Relaxed surfaces of WNb3Ta4Si16 (P222)

Miller indices refer to the conventional cell with roughly a = 8.5 Å, b = 4.7 Å, c = 8.6 Å. A slab's termination, or an adsorbate's site, needn't be the most stable one. Unless it was free, the lattice is the bulk crystal's, which may come from another functional.

A (311) slab (12 Nb, 64 Si, 16 Ta and 4 W atoms), relaxed in RPBE with the first 48 atoms held:
96
Lattice="9.9264 0 0 2.9717 15.2389 0 0 0 22.8042" pbc="T T F"
Si 3.695 2.5 6.342
Si 2.408 5.15 6.278
Si 7.475 5.172 6.273
Si 3.954 12.789 6.281
Si 8.92 12.773 6.277
Si 8.671 2.535 6.374
Si 5.184 10.102 6.35
Si 10.146 10.103 6.353
Ta 4.847 0.07 6.557
Ta 9.807 0.092 6.55
Ta 6.336 7.671 6.568
Ta 11.282 7.676 6.56
Si 6.151 2.301 6.742
Si 2.675 9.9 6.749
Si 1.181 2.318 6.76
Si 3.837 7.155 6.79
Si 7.635 9.893 6.775
Si 5.326 14.79 6.815
Si 10.294 14.783 6.815
Si 8.809 7.159 6.863
Nb 4.96 4.743 7.02
Nb 6.451 12.349 7.028
Nb 11.415 12.349 7.027
W 9.908 4.748 7.098
Si 3.642 1.149 8.562
Si 8.602 1.153 8.565
Si 5.145 8.766 8.568
Si 10.071 8.768 8.569
Ta 2.48 3.613 8.663
Ta 7.447 3.627 8.673
Ta 3.976 11.23 8.676
Ta 8.922 11.235 8.679
Si 1.314 6.072 8.768
Si 6.294 6.099 8.786
Si 2.809 13.7 8.78
Si 7.771 13.704 8.783
Si 3.804 5.834 9.147
Si 5.29 13.451 9.15
Si 8.767 5.825 9.159
Si 10.253 13.446 9.158
Nb 1.159 0.675 9.263
Nb 6.122 0.675 9.263
Nb 2.645 8.295 9.263
W 7.608 8.295 9.263
Si 4.963 3.143 9.369
Si 9.926 3.138 9.377
Si 6.449 10.764 9.367
Si 11.412 10.755 9.379
Si 1.328 4.629 11
Si 6.282 4.625 11.008
Si 2.833 12.236 10.986
Si 7.764 12.242 10.986
Ta 5.153 7.104 11.088
Ta 10.106 7.091 11.082
Ta 6.648 14.709 11.086
Ta 11.614 14.71 11.086
Si 2.478 1.944 11.167
Si 7.431 1.94 11.176
Si 8.919 9.545 11.153
Si 3.962 9.572 11.172
Si 9.917 1.691 11.536
Si 6.441 9.312 11.511
Si 11.399 9.306 11.542
Si 4.952 1.697 11.556
Nb 3.8 4.178 11.647
Nb 8.766 4.176 11.647
W 5.301 11.777 11.591
Nb 10.258 11.788 11.637
Si 4.184 14.241 11.704
Si 7.645 6.639 11.766
Si 2.672 6.652 11.768
Si 9.133 14.251 11.753
Ta 1.323 3.028 13.296
Ta 6.299 3.025 13.317
Ta 7.768 10.643 13.268
Ta 2.806 10.666 13.291
Si 2.419 0.578 13.509
Si 7.414 0.591 13.518
Si 3.934 8.241 13.503
Si 8.905 8.223 13.476
W 9.883 0.053 13.606
Si 5.105 5.478 13.581
Si 10.067 5.481 13.586
Si 6.551 13.044 13.593
Si 11.568 13.105 13.575
Nb 4.908 0.058 13.767
Nb 6.404 7.72 13.752
Nb 11.377 7.718 13.793
Si 9.05 12.884 13.945
Si 3.809 2.611 14.046
Si 8.809 2.557 14.041
Si 2.601 5.269 13.966
Si 7.562 5.279 13.965
Si 10.254 10.25 14.037
Si 5.297 10.326 13.982
Si 4.09 12.925 13.96

A (311) slab with H added as an adsorbate (1 H, 12 Nb, 64 Si, 16 Ta and 4 W atoms), relaxed in RPBE with the first 48 atoms held:
97
Lattice="9.9264 0 0 2.9717 15.2389 0 0 0 22.8042" pbc="T T F"
Si 3.695 2.5 6.342
Si 2.408 5.15 6.278
Si 7.475 5.172 6.273
Si 3.954 12.789 6.281
Si 8.92 12.773 6.277
Si 8.671 2.535 6.374
Si 5.184 10.102 6.35
Si 10.146 10.103 6.353
Ta 4.847 0.07 6.557
Ta 9.807 0.092 6.55
Ta 6.336 7.671 6.568
Ta 11.282 7.676 6.56
Si 6.151 2.301 6.742
Si 2.675 9.9 6.749
Si 1.181 2.318 6.76
Si 3.837 7.155 6.79
Si 7.635 9.893 6.775
Si 5.326 14.79 6.815
Si 10.294 14.783 6.815
Si 8.809 7.159 6.863
Nb 4.96 4.743 7.02
Nb 6.451 12.349 7.028
Nb 11.415 12.349 7.027
W 9.908 4.748 7.098
Si 3.642 1.149 8.562
Si 8.602 1.153 8.565
Si 5.145 8.766 8.568
Si 10.071 8.768 8.569
Ta 2.48 3.613 8.663
Ta 7.447 3.627 8.673
Ta 3.976 11.23 8.676
Ta 8.922 11.235 8.679
Si 1.314 6.072 8.768
Si 6.294 6.099 8.786
Si 2.809 13.7 8.78
Si 7.771 13.704 8.783
Si 3.804 5.834 9.147
Si 5.29 13.451 9.15
Si 8.767 5.825 9.159
Si 10.253 13.446 9.158
Nb 1.159 0.675 9.263
Nb 6.122 0.675 9.263
Nb 2.645 8.295 9.263
W 7.608 8.295 9.263
Si 4.963 3.143 9.369
Si 9.926 3.138 9.377
Si 6.449 10.764 9.367
Si 11.412 10.755 9.379
Si 1.325 4.628 10.999
Si 6.278 4.624 11.006
Si 2.836 12.247 10.994
Si 7.764 12.245 10.984
Ta 5.152 7.105 11.089
Ta 10.107 7.091 11.085
Ta 6.647 14.705 11.088
Ta 11.602 14.705 11.059
Si 2.471 1.935 11.178
Si 7.426 1.933 11.185
Si 8.916 9.542 11.151
Si 3.959 9.575 11.172
Si 9.899 1.697 11.525
Si 6.437 9.313 11.511
Si 11.397 9.31 11.541
Si 4.943 1.694 11.554
Nb 3.797 4.176 11.646
Nb 8.76 4.178 11.632
W 5.301 11.776 11.574
Nb 10.254 11.787 11.635
Si 4.176 14.265 11.723
Si 7.642 6.641 11.76
Si 2.672 6.65 11.767
Si 9.137 14.256 11.756
Ta 1.312 3.014 13.299
Ta 6.296 3.018 13.315
Ta 7.767 10.643 13.265
Ta 2.806 10.669 13.294
Si 7.429 0.574 13.541
Si 3.935 8.246 13.503
Si 8.904 8.226 13.482
Si 2.412 0.576 13.591
Si 5.106 5.473 13.578
Si 10.068 5.472 13.574
Si 6.535 13.041 13.595
Si 11.559 13.121 13.562
W 9.891 0.054 13.697
Nb 4.909 0.06 13.767
Nb 6.405 7.716 13.752
Nb 11.376 7.715 13.792
Si 9.044 12.883 13.938
Si 3.809 2.618 14.041
Si 8.789 2.57 14.038
Si 2.598 5.258 13.964
Si 7.567 5.267 13.956
Si 5.298 10.345 13.978
Si 10.254 10.253 14.039
Si 4.105 12.91 13.953
H 12.806 14.802 15.384

A (311) slab with H added as an adsorbate (1 H, 12 Nb, 64 Si, 16 Ta and 4 W atoms), relaxed in RPBE with the first 48 atoms held:
97
Lattice="9.9264 0 0 2.9717 15.2389 0 0 0 22.8042" pbc="T T F"
Si 8.798 2.544 6.283
Si 3.803 2.598 6.283
Si 10.252 10.229 6.285
Si 5.291 10.295 6.316
Si 4.07 12.921 6.335
Si 2.593 5.259 6.364
Si 7.552 5.266 6.363
Si 9.039 12.879 6.367
Nb 4.9 0.058 6.549
Nb 11.375 7.706 6.54
Nb 6.404 7.704 6.559
W 9.87 0.058 6.695
Si 6.546 13.051 6.729
Si 2.41 0.573 6.819
Si 7.407 0.58 6.827
Si 5.101 5.472 6.765
Si 10.063 5.478 6.764
Si 3.935 8.223 6.846
Si 11.557 13.107 6.758
Si 8.903 8.208 6.87
Ta 1.316 3.023 7.031
Ta 6.293 3.016 7.021
Ta 7.767 10.636 7.046
Ta 2.807 10.658 7.032
Si 2.645 6.615 8.573
Si 7.608 6.61 8.565
Si 4.131 14.236 8.575
Si 9.094 14.228 8.562
Nb 3.804 4.147 8.679
Nb 8.767 4.147 8.679
W 5.29 11.767 8.679
Nb 10.253 11.767 8.679
Si 4.963 1.679 8.784
Si 9.926 1.685 8.792
Si 6.449 9.298 8.782
Si 11.412 9.306 8.795
Si 2.481 1.937 9.159
Si 7.446 1.933 9.162
Si 8.922 9.544 9.174
Si 3.976 9.571 9.156
Ta 5.129 7.1 9.269
Ta 10.088 7.085 9.279
Ta 6.604 14.708 9.263
Ta 11.584 14.703 9.266
Si 1.324 4.621 9.379
Si 6.284 4.625 9.377
Si 2.827 12.238 9.374
Si 7.753 12.24 9.373
Si 4.97 3.141 10.996
Si 9.927 3.156 11.013
Si 6.436 10.754 10.986
Si 11.399 10.757 11.003
Nb 1.137 0.671 11.059
Nb 6.102 0.665 11.092
Nb 2.598 8.289 11.093
W 7.557 8.29 11.065
Si 3.819 5.839 11.186
Si 8.765 5.833 11.151
Si 10.266 13.437 11.176
Si 5.294 13.451 11.186
Si 1.331 6.061 11.516
Si 6.303 6.081 11.539
Si 7.784 13.688 11.546
Ta 2.497 3.596 11.626
Ta 3.967 11.208 11.649
Si 2.826 13.688 11.561
Si 3.608 1.134 11.749
Ta 7.446 3.606 11.658
Si 5.098 8.747 11.748
Ta 8.912 11.208 11.66
Si 8.587 1.149 11.794
Si 10.006 8.744 11.761
W 9.903 4.755 13.213
Nb 4.948 4.731 13.309
Nb 6.429 12.344 13.297
Nb 11.397 12.34 13.301
Si 5.285 14.778 13.438
Si 10.26 14.766 13.443
Si 1.16 2.339 13.543
Si 8.795 7.146 13.469
Si 6.12 2.294 13.57
Si 3.828 7.144 13.556
Si 2.657 9.894 13.587
Si 7.611 9.891 13.563
Ta 6.322 7.666 13.747
Ta 11.269 7.666 13.744
Ta 4.818 0.062 13.781
Ta 9.788 0.099 13.954
Si 3.652 2.494 13.963
Si 8.65 2.567 13.967
Si 2.395 5.13 14.029
Si 5.159 10.096 13.975
Si 10.13 10.09 13.976
Si 3.931 12.755 14.041
Si 7.46 5.165 14.052
Si 8.896 12.76 14.062
H 0.577 0.495 15.564

A (311) slab with H added as an adsorbate (1 H, 12 Nb, 64 Si, 16 Ta and 4 W atoms), relaxed in RPBE with the first 48 atoms held:
97
Lattice="9.9264 0 0 2.9717 15.2389 0 0 0 22.8042" pbc="T T F"
Si 3.695 2.5 6.342
Si 2.408 5.15 6.278
Si 7.475 5.172 6.273
Si 3.954 12.789 6.281
Si 8.92 12.773 6.277
Si 8.671 2.535 6.374
Si 5.184 10.102 6.35
Si 10.146 10.103 6.353
Ta 4.847 0.07 6.557
Ta 9.807 0.092 6.55
Ta 6.336 7.671 6.568
Ta 11.282 7.676 6.56
Si 6.151 2.301 6.742
Si 2.675 9.9 6.749
Si 1.181 2.318 6.76
Si 3.837 7.155 6.79
Si 7.635 9.893 6.775
Si 5.326 14.79 6.815
Si 10.294 14.783 6.815
Si 8.809 7.159 6.863
Nb 4.96 4.743 7.02
Nb 6.451 12.349 7.028
Nb 11.415 12.349 7.027
W 9.908 4.748 7.098
Si 3.642 1.149 8.562
Si 8.602 1.153 8.565
Si 5.145 8.766 8.568
Si 10.071 8.768 8.569
Ta 2.48 3.613 8.663
Ta 7.447 3.627 8.673
Ta 3.976 11.23 8.676
Ta 8.922 11.235 8.679
Si 1.314 6.072 8.768
Si 6.294 6.099 8.786
Si 2.809 13.7 8.78
Si 7.771 13.704 8.783
Si 3.804 5.834 9.147
Si 5.29 13.451 9.15
Si 8.767 5.825 9.159
Si 10.253 13.446 9.158
Nb 1.159 0.675 9.263
Nb 6.122 0.675 9.263
Nb 2.645 8.295 9.263
W 7.608 8.295 9.263
Si 4.963 3.143 9.369
Si 9.926 3.138 9.377
Si 6.449 10.764 9.367
Si 11.412 10.755 9.379
Si 1.328 4.627 10.994
Si 6.281 4.63 11.009
Ta 10.098 7.088 11.041
Si 2.834 12.238 10.98
Si 7.768 12.244 10.974
Ta 5.144 7.113 11.065
Si 8.912 9.568 11.129
Ta 6.657 14.713 11.087
Ta 11.614 14.708 11.094
Si 2.483 1.94 11.172
Si 7.434 1.937 11.18
Si 3.97 9.584 11.151
Si 9.922 1.695 11.541
Si 6.446 9.31 11.537
Si 11.4 9.285 11.538
Si 4.959 1.704 11.561
W 5.303 11.788 11.568
Nb 3.802 4.182 11.653
Nb 8.763 4.177 11.663
Nb 10.27 11.773 11.654
Si 4.185 14.244 11.69
Si 7.626 6.639 11.792
Si 2.666 6.657 11.778
Si 9.136 14.228 11.761
Ta 1.335 3.031 13.303
Ta 6.311 3.037 13.325
Si 8.997 8.15 13.275
Ta 2.795 10.656 13.279
Si 3.987 8.25 13.376
Ta 7.754 10.551 13.361
Si 2.42 0.574 13.506
Si 7.412 0.59 13.512
W 9.883 0.041 13.608
Si 5.131 5.488 13.564
Si 10.095 5.488 13.564
Si 6.548 13.013 13.604
Si 11.565 13.09 13.593
Nb 4.905 0.033 13.76
Nb 11.424 7.722 13.834
Nb 6.481 7.773 13.878
Si 4.091 12.923 13.945
Si 2.623 5.269 13.961
Si 7.578 5.299 13.997
Si 5.252 10.466 13.975
Si 9.04 12.857 13.958
Si 8.821 2.542 14.055
Si 3.821 2.588 14.051
Si 10.262 10.22 14.051
H 7.567 9.223 14.786

A (311) slab with N added as an adsorbate (1 N, 12 Nb, 64 Si, 16 Ta and 4 W atoms), relaxed in RPBE with the first 48 atoms held:
97
Lattice="9.9264 0 0 2.9717 15.2389 0 0 0 22.8042" pbc="T T F"
Si 3.695 2.5 6.342
Si 2.408 5.15 6.278
Si 7.475 5.172 6.273
Si 3.954 12.789 6.281
Si 8.92 12.773 6.277
Si 8.671 2.535 6.374
Si 5.184 10.102 6.35
Si 10.146 10.103 6.353
Ta 4.847 0.07 6.557
Ta 9.807 0.092 6.55
Ta 6.336 7.671 6.568
Ta 11.282 7.676 6.56
Si 6.151 2.301 6.742
Si 2.675 9.9 6.749
Si 1.181 2.318 6.76
Si 3.837 7.155 6.79
Si 7.635 9.893 6.775
Si 5.326 14.79 6.815
Si 10.294 14.783 6.815
Si 8.809 7.159 6.863
Nb 4.96 4.743 7.02
Nb 6.451 12.349 7.028
Nb 11.415 12.349 7.027
W 9.908 4.748 7.098
Si 3.642 1.149 8.562
Si 8.602 1.153 8.565
Si 5.145 8.766 8.568
Si 10.071 8.768 8.569
Ta 2.48 3.613 8.663
Ta 7.447 3.627 8.673
Ta 3.976 11.23 8.676
Ta 8.922 11.235 8.679
Si 1.314 6.072 8.768
Si 6.294 6.099 8.786
Si 2.809 13.7 8.78
Si 7.771 13.704 8.783
Si 3.804 5.834 9.147
Si 5.29 13.451 9.15
Si 8.767 5.825 9.159
Si 10.253 13.446 9.158
Nb 1.159 0.675 9.263
Nb 6.122 0.675 9.263
Nb 2.645 8.295 9.263
W 7.608 8.295 9.263
Si 4.963 3.143 9.369
Si 9.926 3.138 9.377
Si 6.449 10.764 9.367
Si 11.412 10.755 9.379
Si 1.322 4.625 10.992
Si 6.276 4.62 11.005
Si 2.855 12.229 10.981
Si 7.785 12.245 10.968
Ta 5.133 7.101 11.059
Ta 10.086 7.087 11.055
Si 3.972 9.583 11.145
Si 8.934 9.57 11.113
Ta 6.658 14.709 11.093
Ta 11.622 14.701 11.094
Si 2.483 1.942 11.17
Si 7.437 1.929 11.182
Si 9.925 1.687 11.545
Si 6.454 9.29 11.509
Si 11.404 9.286 11.524
Si 4.958 1.704 11.561
W 5.34 11.758 11.635
Nb 10.284 11.784 11.634
Nb 3.798 4.185 11.659
Nb 8.759 4.173 11.654
Si 4.19 14.224 11.725
Si 2.649 6.643 11.785
Si 7.615 6.616 11.798
Si 9.14 14.238 11.756
Si 8.979 8.177 13.245
Ta 1.333 3.035 13.303
Ta 6.311 3.04 13.327
Si 3.945 8.229 13.317
Ta 2.772 10.652 13.28
Ta 7.747 10.568 13.359
Si 2.423 0.588 13.52
Si 7.423 0.598 13.515
W 9.888 0.044 13.627
Si 5.127 5.496 13.578
Si 10.071 5.463 13.595
Si 6.545 13.102 13.573
Si 11.554 13.096 13.594
Nb 4.916 0.056 13.761
Nb 11.393 7.718 13.846
Nb 6.452 7.824 13.892
Si 2.607 5.274 13.971
Si 7.568 5.292 14.022
Si 9.046 12.867 13.963
Si 4.077 12.951 14.033
Si 3.822 2.601 14.058
Si 8.822 2.556 14.052
Si 10.264 10.273 14.06
Si 5.122 10.475 14.058
N 6.509 9.736 14.808

A (311) slab with N added as an adsorbate (1 N, 12 Nb, 64 Si, 16 Ta and 4 W atoms), relaxed in RPBE with the first 48 atoms held:
97
Lattice="9.9264 0 0 2.9717 15.2389 0 0 0 22.8042" pbc="T T F"
Si 8.798 2.544 6.283
Si 3.803 2.598 6.283
Si 10.252 10.229 6.285
Si 5.291 10.295 6.316
Si 4.07 12.921 6.335
Si 2.593 5.259 6.364
Si 7.552 5.266 6.363
Si 9.039 12.879 6.367
Nb 4.9 0.058 6.549
Nb 11.375 7.706 6.54
Nb 6.404 7.704 6.559
W 9.87 0.058 6.695
Si 6.546 13.051 6.729
Si 2.41 0.573 6.819
Si 7.407 0.58 6.827
Si 5.101 5.472 6.765
Si 10.063 5.478 6.764
Si 3.935 8.223 6.846
Si 11.557 13.107 6.758
Si 8.903 8.208 6.87
Ta 1.316 3.023 7.031
Ta 6.293 3.016 7.021
Ta 7.767 10.636 7.046
Ta 2.807 10.658 7.032
Si 2.645 6.615 8.573
Si 7.608 6.61 8.565
Si 4.131 14.236 8.575
Si 9.094 14.228 8.562
Nb 3.804 4.147 8.679
Nb 8.767 4.147 8.679
W 5.29 11.767 8.679
Nb 10.253 11.767 8.679
Si 4.963 1.679 8.784
Si 9.926 1.685 8.792
Si 6.449 9.298 8.782
Si 11.412 9.306 8.795
Si 2.481 1.937 9.159
Si 7.446 1.933 9.162
Si 8.922 9.544 9.174
Si 3.976 9.571 9.156
Ta 5.129 7.1 9.269
Ta 10.088 7.085 9.279
Ta 6.604 14.708 9.263
Ta 11.584 14.703 9.266
Si 1.324 4.621 9.379
Si 6.284 4.625 9.377
Si 2.827 12.238 9.374
Si 7.753 12.24 9.373
Si 4.972 3.147 10.999
Si 9.93 3.161 11.007
Si 6.421 10.752 10.984
Si 11.388 10.761 11.005
Nb 1.146 0.667 11.061
Nb 6.11 0.668 11.058
Si 8.763 5.828 11.149
Nb 2.594 8.288 11.104
W 7.557 8.291 11.061
Si 5.29 13.414 11.146
Si 3.814 5.835 11.19
Si 10.257 13.417 11.153
Si 1.325 6.058 11.525
Si 6.3 6.081 11.541
Si 2.813 13.702 11.539
Si 7.779 13.707 11.544
Ta 2.496 3.591 11.637
Ta 7.445 3.598 11.669
Ta 3.949 11.214 11.659
Ta 8.887 11.213 11.686
Si 3.629 1.148 11.763
Si 8.585 1.142 11.769
Si 5.097 8.747 11.753
Si 10.004 8.763 11.783
W 9.895 4.743 13.222
Nb 4.949 4.714 13.313
Nb 11.435 12.352 13.306
Si 5.248 14.822 13.26
Si 10.275 14.793 13.328
Nb 6.463 12.406 13.363
Si 3.826 7.126 13.548
Si 8.792 7.141 13.461
Si 1.167 2.343 13.576
Si 6.118 2.269 13.603
Si 7.629 9.84 13.565
Si 2.676 9.897 13.614
Ta 6.316 7.66 13.75
Ta 9.784 0.092 13.818
Ta 11.271 7.668 13.75
Ta 7.759 15.172 13.912
Si 3.663 2.48 14.017
Si 8.658 2.524 13.954
Si 2.388 5.118 14.038
Si 5.178 10.114 13.982
Si 7.459 5.168 14.06
Si 10.145 10.066 14.05
Si 9.088 12.609 14.126
Si 3.945 12.765 14.082
N 7.724 13.395 14.888

A (311) slab with N added as an adsorbate (1 N, 12 Nb, 64 Si, 16 Ta and 4 W atoms), relaxed in RPBE with the first 48 atoms held:
97
Lattice="9.9264 0 0 2.9717 15.2389 0 0 0 22.8042" pbc="T T F"
Si 3.695 2.5 6.342
Si 2.408 5.15 6.278
Si 7.475 5.172 6.273
Si 3.954 12.789 6.281
Si 8.92 12.773 6.277
Si 8.671 2.535 6.374
Si 5.184 10.102 6.35
Si 10.146 10.103 6.353
Ta 4.847 0.07 6.557
Ta 9.807 0.092 6.55
Ta 6.336 7.671 6.568
Ta 11.282 7.676 6.56
Si 6.151 2.301 6.742
Si 2.675 9.9 6.749
Si 1.181 2.318 6.76
Si 3.837 7.155 6.79
Si 7.635 9.893 6.775
Si 5.326 14.79 6.815
Si 10.294 14.783 6.815
Si 8.809 7.159 6.863
Nb 4.96 4.743 7.02
Nb 6.451 12.349 7.028
Nb 11.415 12.349 7.027
W 9.908 4.748 7.098
Si 3.642 1.149 8.562
Si 8.602 1.153 8.565
Si 5.145 8.766 8.568
Si 10.071 8.768 8.569
Ta 2.48 3.613 8.663
Ta 7.447 3.627 8.673
Ta 3.976 11.23 8.676
Ta 8.922 11.235 8.679
Si 1.314 6.072 8.768
Si 6.294 6.099 8.786
Si 2.809 13.7 8.78
Si 7.771 13.704 8.783
Si 3.804 5.834 9.147
Si 5.29 13.451 9.15
Si 8.767 5.825 9.159
Si 10.253 13.446 9.158
Nb 1.159 0.675 9.263
Nb 6.122 0.675 9.263
Nb 2.645 8.295 9.263
W 7.608 8.295 9.263
Si 4.963 3.143 9.369
Si 9.926 3.138 9.377
Si 6.449 10.764 9.367
Si 11.412 10.755 9.379
Si 1.324 4.632 11
Si 6.281 4.619 11.005
Si 2.855 12.237 10.97
Si 7.781 12.234 10.999
Ta 5.146 7.095 11.089
Ta 10.096 7.101 11.095
Ta 6.655 14.7 11.103
Ta 11.619 14.711 11.083
Si 2.483 1.936 11.172
Si 7.436 1.936 11.179
Si 8.913 9.546 11.154
Si 3.969 9.57 11.158
Si 9.921 1.694 11.539
Si 6.435 9.299 11.506
Si 11.408 9.307 11.519
Si 4.954 1.697 11.559
Nb 3.796 4.178 11.644
W 5.315 11.769 11.573
Nb 10.285 11.78 11.635
Nb 8.766 4.178 11.656
Si 4.187 14.25 11.698
Si 9.137 14.251 11.726
Si 7.635 6.625 11.767
Si 2.666 6.656 11.781
Ta 1.335 3.031 13.303
Ta 6.307 3.022 13.318
Ta 2.82 10.666 13.255
Ta 7.75 10.676 13.312
Si 2.431 0.58 13.509
Si 7.424 0.593 13.522
Si 3.935 8.241 13.498
Si 8.911 8.219 13.459
Si 11.607 13.125 13.514
W 9.896 0.062 13.607
Si 5.107 5.466 13.583
Si 10.075 5.493 13.58
Si 6.535 13.069 13.554
Nb 6.401 7.717 13.747
Nb 4.923 0.038 13.78
Nb 11.385 7.751 13.817
Si 3.834 2.61 14.049
Si 8.82 2.557 14.047
Si 2.615 5.278 13.971
Si 7.563 5.281 13.968
Si 5.286 10.347 13.962
Si 4.095 12.922 13.962
Si 10.346 10.244 14.126
Si 9.15 12.972 14.153
N 9.059 11.287 14.805
